Relaxed point defects in CaVSiO5 (P21/c)

Each is one defect in a periodic cell, named by the atoms that it adds and removes. Nearby atoms may have rearranged, and its site needn't be the most stable one. Unless it was free, the lattice is the bulk crystal's, which may come from another functional.

One Si vacancy (Ca12O60Si11V12), relaxed in r2SCAN+U:
95
Lattice="6.5327 -8.669 -0.0237 2.7917 8.669 -6.3931 -2.7917 17.3379 6.3931" pbc="T T T"
Ca 3.752 5.069 -4.863
Ca 7.02 0.739 -4.809
Si 6.994 3.769 -4.788
Si 3.724 8.108 -4.825
O 5.934 4.696 -3.957
O 2.695 9.026 -3.948
O 7.767 2.766 -3.761
O 4.503 7.087 -3.827
V 3.102 10.899 -3.325
V 6.245 -2.211 -3.09
V 6.243 6.48 -3.109
O 1.576 14.609 -2.654
O 4.812 1.616 -2.594
O 1.582 5.933 -2.596
O 4.823 10.281 -2.597
O 6.635 -0.34 -2.464
O 6.644 8.35 -2.476
O 3.396 12.678 -2.468
O 3.408 3.99 -2.444
O 2.218 1.583 -1.666
Ca 2.398 7.963 -1.652
O 5.626 -2.751 -1.603
Si 5.591 0.581 -1.599
Ca 5.599 3.621 -1.576
Si 2.362 4.913 -1.602
O 5.597 5.987 -1.643
Si 5.585 9.239 -1.582
O 2.309 10.277 -1.616
Si 2.335 13.596 -1.626
O 5.607 14.618 -1.579
Ca 2.347 16.622 -1.636
Ca 5.543 12.274 -1.501
O 2.4 18.917 -1.545
O 4.518 -0.342 -0.777
O 1.293 12.67 -0.761
O 4.532 16.988 -0.763
O 1.282 21.319 -0.768
O 1.329 3.972 -0.724
O 4.547 8.325 -0.732
O 6.343 -7.084 -0.55
O 3.093 -2.73 -0.645
O 6.361 1.585 -0.566
O 3.148 5.93 -0.575
O 6.387 10.253 -0.58
O 3.088 14.61 -0.588
V 1.836 2.141 -0.104
V 1.699 10.79 -0.123
V 1.7 19.443 -0.112
V 4.832 -2.104 0.086
V 4.844 15.243 0.096
V 4.882 6.385 0.181
O 3.329 2.576 0.4
O 0.18 24.441 0.535
O 5.319 4.855 0.594
O 0.172 7.079 0.574
O 3.452 11.415 0.556
O 0.137 15.758 0.557
O 3.435 20.089 0.595
O 5.241 -3.975 0.734
O 1.988 0.373 0.719
O 2.007 9.008 0.726
O 5.254 13.358 0.739
O 2.001 17.661 0.75
Ca 0.938 5.047 1.533
Ca 1.009 13.714 1.5
O 4.215 -1.556 1.565
Ca 4.193 0.773 1.64
O 0.929 2.73 1.572
O 4.211 7.049 1.599
Si 0.962 8.091 1.575
O 0.937 11.402 1.586
Si 4.209 12.427 1.592
O 4.242 15.745 1.609
Si 0.938 16.753 1.59
O 0.919 20.086 1.592
Ca 4.172 9.368 1.666
O 3.152 13.347 2.438
O -0.066 9.016 2.46
O -0.099 17.672 2.454
O 3.068 4.796 2.594
O 1.747 7.063 2.59
O 4.973 11.421 2.615
O 1.703 15.704 2.579
O 5.143 2.559 2.76
V 0.194 10.914 3.046
V 0.296 19.551 3.073
V 3.401 6.265 3.239
O -1.29 14.585 3.746
O 2.01 10.272 3.774
O 3.83 8.335 3.907
O 0.571 12.651 3.897
Ca -0.522 16.623 4.728
Si 2.812 9.256 4.784
Ca 2.787 12.243 4.843
Si -0.482 13.576 4.762
